Relaxed crystal structures

ThCN (C2/m), relaxed in HSE06:
{"group": "C2/m", "cell": {"a": 6.974, "b": 3.953, "c": 7.341, "beta": 94.56}, "sites": [["Th", "4i", 0.1808, 0, 0.1985], ["C", "4i", 0.4658, 0, 0.576], ["N", "4i", 0.1546, 0, 0.8776]]}

BC2N (R3m), relaxed in HSE06:
{"group": "R3m", "cell": {"a": 2.522, "c": 12.522}, "sites": [["C", "3a", 0, 0, 0], ["N", "3a", 0, 0, 0.1204], ["B", "3a", 0, 0, 0.4971], ["C", "3a", 0, 0, 0.6268]]}

BCN (P3m1), relaxed in HSE06:
{"group": "P3m1", "cell": {"a": 2.532, "c": 12.439}, "sites": [["C", "1a", 0, 0, 0], ["N", "1a", 0, 0, 0.1216], ["B", "1b", "1/3", "2/3", 0.1648], ["N", "1b", "1/3", "2/3", 0.2876], ["B", "1c", "2/3", "1/3", 0.3315], ["N", "1c", "2/3", "1/3", 0.4542], ["B", "1a", 0, 0, 0.4981], ["N", "1a", 0, 0, 0.6208], ["B", "1b", "1/3", "2/3", 0.6644], ["C", "1b", "1/3", "2/3", 0.7952], ["C", "1c", "2/3", "1/3", 0.8354], ["C", "1c", "2/3", "1/3", 0.96]]}

BC4N (P3m1), relaxed in HSE06:
{"group": "P3m1", "cell": {"a": 2.521, "c": 12.377}, "sites": [["C", "1a", 0, 0, 0], ["N", "1a", 0, 0, 0.1204], ["B", "1b", "1/3", "2/3", 0.1658], ["N", "1b", "1/3", "2/3", 0.2871], ["B", "1c", "2/3", "1/3", 0.3329], ["C", "1c", "2/3", "1/3", 0.4629], ["C", "1a", 0, 0, 0.504], ["C", "1a", 0, 0, 0.6283], ["C", "1b", "1/3", "2/3", 0.6694], ["C", "1b", "1/3", "2/3", 0.7936], ["C", "1c", "2/3", "1/3", 0.8347], ["C", "1c", "2/3", "1/3", 0.959]]}

MgZnB4C4 (P2/m), relaxed in HSE06:
{"group": "P2/m", "cell": {"a": 7.219, "b": 2.747, "c": 4.632, "beta": 89.6}, "sites": [["Mg", "1a", 0, 0, 0], ["Zn", "1h", 0.5, 0.5, 0.5], ["B", "2m", 0.2333, 0, 0.3701], ["B", "2n", 0.2696, 0.5, 0.8708], ["C", "2m", 0.2745, 0, 0.7015], ["C", "2n", 0.2242, 0.5, 0.202]]}

MgAlB5C3 (Pm), relaxed in HSE06:
{"group": "Pm", "cell": {"a": 6.836, "b": 2.812, "c": 4.676, "beta": 89.39}, "sites": [["Mg", "1a", 0, 0, 0], ["Al", "1b", 0.4758, 0.5, 0.5292], ["B", "1a", 0.2205, 0, 0.401], ["B", "1a", 0.2944, 0, 0.7411], ["B", "1b", 0.2838, 0.5, 0.9174], ["C", "1b", 0.2152, 0.5, 0.2388], ["B", "1a", 0.7488, 0, 0.6339], ["C", "1a", 0.7039, 0, 0.3036], ["B", "1b", 0.7068, 0.5, 0.1333], ["C", "1b", 0.7506, 0.5, 0.8009]]}

WB2C2 (P63/mmc), relaxed in HSE06:
{"group": "P6_3/mmc", "cell": {"a": 2.776, "c": 11.768}, "sites": [["W", "2d", "1/3", "2/3", 0.75], ["C", "4f", "1/3", "2/3", 0.1181], ["B", "4e", 0, 0, 0.0757]]}

MgB2C2 (Pnnm), relaxed in PBEsol:
{"group": "Pnnm", "cell": {"a": 7.169, "b": 4.617, "c": 2.766}, "sites": [["Mg", "2a", 0, 0, 0], ["B", "4g", 0.2296, 0.3844, 0], ["C", "4g", 0.2792, 0.7159, 0]]}
